Relaxed crystal structures

Pr2Cd3Sb4 (I4/mmm), relaxed in r2SCAN+rVV10:
{"group": "I4/mmm", "cell": {"a": 4.301, "c": 30.472}, "sites": [["Pr", "4e", 0, 0, 0.1646], ["Cd", "2a", 0, 0, 0], ["Cd", "4e", 0, 0, 0.4562], ["Sb", "4d", 0, 0.5, 0.25], ["Sb", "4e", 0, 0, 0.3684]]}

Pr2Cd3Sb4 (Cmcm), relaxed in r2SCAN+rVV10:
{"group": "Cmcm", "cell": {"a": 4.382, "b": 49.598, "c": 4.398}, "sites": [["Cd", "4c", 0, 0.5206, 0.25], ["Cd", "4c", 0, 0.9772, 0.25], ["Sb", "4c", 0, 0.0658, 0.25], ["Pr", "4c", 0, 0.4136, 0.25], ["Sb", "4c", 0, 0.6368, 0.25], ["Sb", "4c", 0, 0.8631, 0.25], ["Pr", "4c", 0, 0.1864, 0.25], ["Sb", "4c", 0, 0.2922, 0.25], ["Cd", "4c", 0, 0.75, 0.25]]}

Pr2Cd3Sb4 (P63mc), relaxed in r2SCAN+rVV10:
{"group": "P6_3mc", "cell": {"a": 4.642, "c": 30.055}, "sites": [["Sb", "2a", 0, 0, 0], ["Pr", "2b", "1/3", "2/3", 0.0614], ["Sb", "2b", "2/3", "1/3", 0.1215], ["Cd", "2a", 0, 0, 0.1549], ["Sb", "2a", 0, 0, 0.2485], ["Cd", "2b", "2/3", "1/3", 0.2663], ["Cd", "2a", 0, 0, 0.344], ["Sb", "2b", "2/3", "1/3", 0.3786], ["Pr", "2b", "1/3", "2/3", 0.4402]]}

Pr2Cd3Sb4 (P-3m1), relaxed in r2SCAN+rVV10:
{"group": "P-3m1", "cell": {"a": 9.279, "c": 7.438}, "sites": [["Pr", "1a", 0, 0, 0], ["Pr", "3e", 0.5, 0, 0], ["Sb", "6i", 0.1727, 0.8273, 0.247], ["Sb", "2d", "2/3", "1/3", 0.2394], ["Cd", "6i", 0.1668, 0.8332, 0.6348]]}

Pr2Cd3Sb4 (Pm), no spin, relaxed in r2SCAN+rVV10:
{"group": "Pm", "cell": {"a": 8.032, "b": 4.636, "c": 7.492, "beta": 89.96}, "sites": [["Pr", "1a", 0, 0, 0], ["Pr", "1b", 0.4928, 0.5, 0.017], ["Sb", "1a", 0.319, 0, 0.2426], ["Sb", "1b", 0.8447, 0.5, 0.2492], ["Sb", "1a", 0.6598, 0, 0.7542], ["Sb", "1b", 0.1691, 0.5, 0.7649], ["Cd", "1a", 0.3155, 0, 0.6134], ["Cd", "1b", 0.8418, 0.5, 0.63], ["Cd", "1a", 0.6546, 0, 0.3505]]}

Pr2Cd3Sb4 (Cmcm), relaxed in r2SCAN+rVV10:
{"group": "Cmcm", "cell": {"a": 4.359, "b": 207.279, "c": 4.356}, "sites": [["Cd", "4c", 0, 0.0053, 0.25], ["Cd", "4c", 0, 0.4947, 0.25], ["Cd", "4c", 0, 0.516, 0.25], ["Cd", "4c", 0, 0.984, 0.25], ["Cd", "4c", 0, 0.0264, 0.25], ["Cd", "4c", 0, 0.473, 0.25], ["Cd", "4c", 0, 0.5373, 0.25], ["Cd", "4c", 0, 0.9627, 0.25], ["Cd", "4c", 0, 0.5913, 0.25], ["Cd", "4c", 0, 0.8561, 0.25], ["Cd", "4c", 0, 0.6965, 0.25], ["Cd", "4c", 0, 0.75, 0.25], ["Pr", "4c", 0, 0.4471, 0.25], ["Pr", "4c", 0, 0.3948, 0.25], ["Pr", "4c", 0, 0.3422, 0.25], ["Pr", "4c", 0, 0.2897, 0.25], ["Pr", "4c", 0, 0.0775, 0.25], ["Pr", "4c", 0, 0.13, 0.25], ["Pr", "4c", 0, 0.1826, 0.25], ["Pr", "4c", 0, 0.2347, 0.25], ["Sb", "4c", 0, 0.0478, 0.25], ["Sb", "4c", 0, 0.1001, 0.25], ["Sb", "4c", 0, 0.1527, 0.25], ["Sb", "4c", 0, 0.2054, 0.25], ["Sb", "4c", 0, 0.4176, 0.25], ["Sb", "4c", 0, 0.3649, 0.25], ["Sb", "4c", 0, 0.3123, 0.25], ["Sb", "4c", 0, 0.2601, 0.25], ["Sb", "4c", 0, 0.565, 0.25], ["Sb", "4c", 0, 0.935, 0.25], ["Sb", "4c", 0, 0.6176, 0.25], ["Sb", "4c", 0, 0.8823, 0.25], ["Sb", "4c", 0, 0.6702, 0.25], ["Sb", "4c", 0, 0.8299, 0.25], ["Sb", "4c", 0, 0.7228, 0.25], ["Sb", "4c", 0, 0.7772, 0.25]]}

Pr2Cd3Sb4 (Pnma), relaxed in r2SCAN+rVV10:
{"group": "Pnma", "cell": {"a": 29.62, "b": 4.649, "c": 8.055}, "sites": [["Sb", "4c", 0.0004, 0.25, 0.2486], ["Pr", "4c", 0.0614, 0.25, 0.5836], ["Pr", "4c", 0.0616, 0.75, 0.0825], ["Sb", "4c", 0.124, 0.25, 0.9202], ["Sb", "4c", 0.1216, 0.75, 0.4179], ["Cd", "4c", 0.1593, 0.25, 0.2668], ["Cd", "4c", 0.1573, 0.75, 0.7484], ["Sb", "4c", 0.2483, 0.25, 0.152], ["Cd", "4c", 0.2326, 0.25, 0.8177]]}

Pr2Cd3Sb4 (P21/m), relaxed in r2SCAN+rVV10:
{"group": "P2_1/m", "cell": {"a": 7.899, "b": 4.617, "c": 15.081, "beta": 89.33}, "sites": [["Sb", "2e", 0.2495, 0.25, -0.0002], ["Pr", "2e", 0.5815, 0.25, 0.122], ["Pr", "2e", 0.0816, 0.75, 0.1214], ["Sb", "2e", 0.9155, 0.25, 0.2478], ["Sb", "2e", 0.4111, 0.75, 0.242], ["Cd", "2e", 0.2529, 0.25, 0.315], ["Cd", "2e", 0.7401, 0.75, 0.3126], ["Sb", "2e", 0.2979, 0.25, 0.4997], ["Cd", "2e", 0.9045, 0.25, 0.4672]]}

Pr2Cd3Sb4 (Pc), relaxed in r2SCAN+rVV10:
{"group": "Pc", "cell": {"a": 14.814, "b": 4.64, "c": 8.024, "beta": 90.07}, "sites": [["Sb", "2a", 0, 0.2499, 0], ["Pr", "2a", 0.1215, 0.2512, 0.6671], ["Pr", "2a", 0.875, 0.2499, 0.3337], ["Sb", "2a", 0.2462, 0.2453, 0.3315], ["Sb", "2a", 0.7538, 0.2531, 0.6647], ["Cd", "2a", 0.317, 0.2584, -0.0039], ["Cd", "2a", 0.6832, 0.2403, -0.0077], ["Sb", "2a", 0.504, 0.331, 0.093], ["Cd", "2a", 0.4698, 0.166, 0.4146]]}

Pr2Cd3Sb4 (Cmc21), relaxed in r2SCAN+rVV10:
{"group": "Cmc2_1", "cell": {"a": 4.352, "b": 207.639, "c": 4.367}, "sites": [["Cd", "4a", 0, 0.0052, 0.507], ["Cd", "4a", 0, 0.4947, 0.5074], ["Cd", "4a", 0, 0.5159, 0.4632], ["Cd", "4a", 0, 0.9843, 0.4565], ["Cd", "4a", 0, 0.0265, 0.3605], ["Cd", "4a", 0, 0.4728, 0.3522], ["Cd", "4a", 0, 0.5377, 0.2801], ["Cd", "4a", 0, 0.9623, 0.25], ["Cd", "4a", 0, 0.5915, 0.19], ["Cd", "4a", 0, 0.8559, 0.1903], ["Cd", "4a", 0, 0.6966, 0.1905], ["Cd", "4a", 0, 0.75, 0.1906], ["Pr", "4a", 0, 0.4469, 0.1894], ["Pr", "4a", 0, 0.3946, 0.1901], ["Pr", "4a", 0, 0.3421, 0.1903], ["Pr", "4a", 0, 0.2896, 0.1905], ["Pr", "4a", 0, 0.0777, 0.19], ["Pr", "4a", 0, 0.1302, 0.1902], ["Pr", "4a", 0, 0.1827, 0.1905], ["Pr", "4a", 0, 0.2346, 0.1906], ["Sb", "4a", 0, 0.048, 0.1927], ["Sb", "4a", 0, 0.1003, 0.1901], ["Sb", "4a", 0, 0.1528, 0.1903], ["Sb", "4a", 0, 0.2055, 0.1905], ["Sb", "4a", 0, 0.4173, 0.19], ["Sb", "4a", 0, 0.3647, 0.1902], ["Sb", "4a", 0, 0.3121, 0.1905], ["Sb", "4a", 0, 0.26, 0.1906], ["Sb", "4a", 0, 0.5653, 0.1905], ["Sb", "4a", 0, 0.9348, 0.1896], ["Sb", "4a", 0, 0.6177, 0.1901], ["Sb", "4a", 0, 0.8822, 0.1902], ["Sb", "4a", 0, 0.6704, 0.1904], ["Sb", "4a", 0, 0.8297, 0.1904], ["Sb", "4a", 0, 0.7228, 0.1906], ["Sb", "4a", 0, 0.7772, 0.1906]]}

Pr2Cd3Sb4 (Cmcm), no spin, relaxed in r2SCAN+rVV10:
{"group": "Cmcm", "cell": {"a": 4.381, "b": 49.597, "c": 4.397}, "sites": [["Pr", "4c", 0, 0.0864, 0.25], ["Pr", "4c", 0, 0.3137, 0.25], ["Cd", "4c", 0, 0.5228, 0.25], ["Cd", "4c", 0, 0.75, 0.25], ["Cd", "4c", 0, 0.9794, 0.25], ["Sb", "4c", 0, 0.2078, 0.25], ["Sb", "4c", 0, 0.4342, 0.25], ["Sb", "4c", 0, 0.6369, 0.25], ["Sb", "4c", 0, 0.8632, 0.25]]}

Pr2Cd3Sb4 (Pc), relaxed in r2SCAN+rVV10:
{"group": "Pc", "cell": {"a": 29.671, "b": 4.64, "c": 8.022, "beta": 90.1}, "sites": [["Sb", "2a", 0, 0.2451, 0], ["Cd", "2a", 0.0351, 0.2589, 0.6648], ["Cd", "2a", 0.11, 0.1773, 0.0876], ["Sb", "2a", 0.1288, 0.3208, 0.7633], ["Cd", "2a", 0.218, 0.2414, 0.6602], ["Sb", "2a", 0.2541, 0.2521, 0.3331], ["Pr", "2a", 0.3146, 0.2509, 0.0017], ["Sb", "2a", 0.3772, 0.246, 0.6664], ["Cd", "2a", 0.4132, 0.258, 0.331], ["Cd", "2a", 0.4886, 0.1753, 0.751], ["Sb", "2a", 0.5067, 0.3225, 0.427], ["Cd", "2a", 0.5965, 0.2411, 0.3267], ["Sb", "2a", 0.6313, 0.2529, -0.0011], ["Pr", "2a", 0.6922, 0.2497, 0.6681], ["Sb", "2a", 0.7542, 0.2503, 0.3346], ["Pr", "2a", 0.8148, 0.2502, 0.0018], ["Sb", "2a", 0.877, 0.2494, 0.6684], ["Pr", "2a", 0.9374, 0.2513, 0.3355]]}

Pr2Cd3Sb4 (P3m1), relaxed in r2SCAN+rVV10:
{"group": "P3m1", "cell": {"a": 4.643, "c": 14.998}, "sites": [["Pr", "1a", 0, 0, 0], ["Pr", "1b", "1/3", "2/3", 0.2427], ["Cd", "1a", 0, 0, 0.591], ["Cd", "1c", "2/3", "1/3", 0.4351], ["Cd", "1c", "2/3", "1/3", 0.8134], ["Sb", "1a", 0, 0, 0.366], ["Sb", "1b", "1/3", "2/3", 0.8794], ["Sb", "1c", "2/3", "1/3", 0.1229], ["Sb", "1c", "2/3", "1/3", 0.6264]]}

Pr2Cd3Sb4 (Cm), no spin, relaxed in r2SCAN+rVV10:
{"group": "Cm", "cell": {"a": 8.032, "b": 4.646, "c": 14.828, "beta": 90.04}, "sites": [["Sb", "2a", 0, 0, 0], ["Pr", "2a", 0.6669, 0, 0.1209], ["Pr", "2a", 0.3339, 0, 0.875], ["Sb", "2a", 0.3306, 0, 0.2456], ["Sb", "2a", 0.6648, 0, 0.7542], ["Cd", "2a", 0.995, 0, 0.3171], ["Cd", "2a", 0.9922, 0, 0.6843], ["Sb", "2a", 0.0975, 0, 0.5044], ["Cd", "2a", 0.4299, 0, 0.4619]]}

Pr2Cd3Sb4 (P-3m1), relaxed in r2SCAN+rVV10:
{"group": "P-3m1", "cell": {"a": 4.64, "c": 29.962}, "sites": [["Cd", "2d", "2/3", "1/3", 0.0338], ["Sb", "2d", "1/3", "2/3", 0.0651], ["Pr", "2c", 0, 0, 0.1302], ["Sb", "2d", "2/3", "1/3", 0.1872], ["Pr", "2d", "1/3", "2/3", 0.2499], ["Sb", "2c", 0, 0, 0.3087], ["Cd", "2d", "2/3", "1/3", 0.3447], ["Sb", "2d", "2/3", "1/3", 0.437], ["Cd", "2d", "1/3", "2/3", 0.4596]]}

Pr2Cd3Sb4 (C2/c), relaxed in r2SCAN+rVV10:
{"group": "C2/c", "cell": {"a": 50.965, "b": 6.109, "c": 6.203, "beta": 94.06}, "sites": [["Pr", "8f", 0.087, 0.2505, 0.2993], ["Pr", "8f", 0.1865, 0.2453, 0.8593], ["Cd", "8f", 0.0245, 0.0786, 0.0909], ["Cd", "8f", 0.0245, 0.4219, 0.4365], ["Cd", "8f", 0.2463, 0.0412, 0.1081], ["Sb", "8f", 0.0651, 0.2496, 0.7866], ["Sb", "8f", 0.1367, 0.0021, 0.5788], ["Sb", "8f", 0.1369, 0.5005, 0.08], ["Sb", "8f", 0.2075, 0.2586, 0.3736]]}
